Relaxed crystal structures

KNiCl3 (P63/mmc), relaxed in r2SCAN+U:
{"group": "P6_3/mmc", "cell": {"a": 6.865, "c": 5.901}, "sites": [["K", "2c", "1/3", "2/3", 0.25], ["Ni", "2a", 0, 0, 0], ["Cl", "6h", 0.8397, 0.6794, 0.25]]}

K2Tl2Ni3Cl10 (I4/mmm), relaxed in r2SCAN+U:
{"group": "I4/mmm", "cell": {"a": 4.841, "c": 34.704}, "sites": [["K", "4e", 0, 0, 0.2996], ["Tl", "4e", 0, 0, 0.4314], ["Ni", "2a", 0, 0, 0], ["Ni", "4e", 0, 0, 0.141], ["Cl", "4c", 0, 0.5, 0], ["Cl", "4e", 0, 0, 0.0698], ["Cl", "8g", 0, 0.5, 0.139], ["Cl", "4e", 0, 0, 0.2094]]}

Tl2CuNiCl6 (I4/mmm), relaxed in r2SCAN+U:
{"group": "I4/mmm", "cell": {"a": 6.744, "c": 10.242}, "sites": [["Tl", "4d", 0, 0.5, 0.25], ["Ni", "2a", 0, 0, 0], ["Cu", "2b", 0, 0, 0.5], ["Cl", "8h", 0.2589, 0.2589, 0], ["Cl", "4e", 0, 0, 0.2252]]}

Tl2CuNiCl6 (P4/mmm), relaxed in r2SCAN+U:
{"group": "P4/mmm", "cell": {"a": 4.812, "c": 9.755}, "sites": [["Tl", "2h", 0.5, 0.5, 0.2484], ["Ni", "1a", 0, 0, 0], ["Cu", "1b", 0, 0, 0.5], ["Cl", "2f", 0, 0.5, 0], ["Cl", "2e", 0, 0.5, 0.5], ["Cl", "2g", 0, 0, 0.2472]]}

Tl2CuNiCl6 (Cmcm), relaxed in r2SCAN+U:
{"group": "Cmcm", "cell": {"a": 10.182, "b": 13.476, "c": 6.737}, "sites": [["Tl", "8g", 0.2586, 0.375, 0.25], ["Ni", "4c", 0, 0.1261, 0.25], ["Cu", "4c", 0, 0.6219, 0.25], ["Cl", "4a", 0, 0, 0], ["Cl", "4b", 0, 0.5, 0], ["Cl", "8f", 0, 0.2582, 0.5082], ["Cl", "8g", 0.2296, 0.129, 0.25]]}

Tl2CuNiCl6 (I4/m), relaxed in r2SCAN+U:
{"group": "I4/m", "cell": {"a": 6.646, "c": 10.622}, "sites": [["Tl", "4d", 0, 0.5, 0.25], ["Cu", "2a", 0, 0, 0], ["Ni", "2b", 0, 0, 0.5], ["Cl", "4e", 0, 0, 0.2806], ["Cl", "8h", 0.1982, 0.282, 0]]}

TlNiCl3 (Pm-3m), relaxed in PBE0:
{"group": "Pm-3m", "cell": {"a": 4.858}, "sites": [["Tl", "1b", 0.5, 0.5, 0.5], ["Ni", "1a", 0, 0, 0], ["Cl", "3d", 0.5, 0, 0]]}

K2Tl2Ni3Cl10 (C2/m), relaxed in r2SCAN+U:
{"group": "C2/m", "cell": {"a": 17.621, "b": 6.88, "c": 8.78, "beta": 127.21}, "sites": [["K", "4i", 0.5529, 0, 0.808], ["Tl", "4i", 0.8196, 0, 0.4096], ["Ni", "2a", 0, 0, 0], ["Ni", "4i", 0.198, 0, 0.1084], ["Cl", "4e", 0.25, 0.25, 0], ["Cl", "4i", 0.3475, 0, 0.4114], ["Cl", "4i", 0.0421, 0, 0.7842], ["Cl", "8j", 0.1242, 0.2373, 0.1858]]}
